Relaxed crystal structures

MnAl5 (P-62m), relaxed in r2SCAN:
{"group": "P-62m", "cell": {"a": 4.754, "c": 4.561}, "sites": [["Mn", "1a", 0, 0, 0], ["Al", "2c", "1/3", "2/3", 0], ["Al", "3g", 0.3209, 0, 0.5]]}

MnIr2Al4 (R-3m), relaxed in r2SCAN:
{"group": "R-3m", "cell": {"a": 4.229, "c": 20.215}, "sites": [["Mn", "3a", 0, 0, 0], ["Ir", "6c", 0, 0, 0.2563], ["Al", "6c", 0, 0, 0.1319], ["Al", "6c", 0, 0, 0.3889]]}
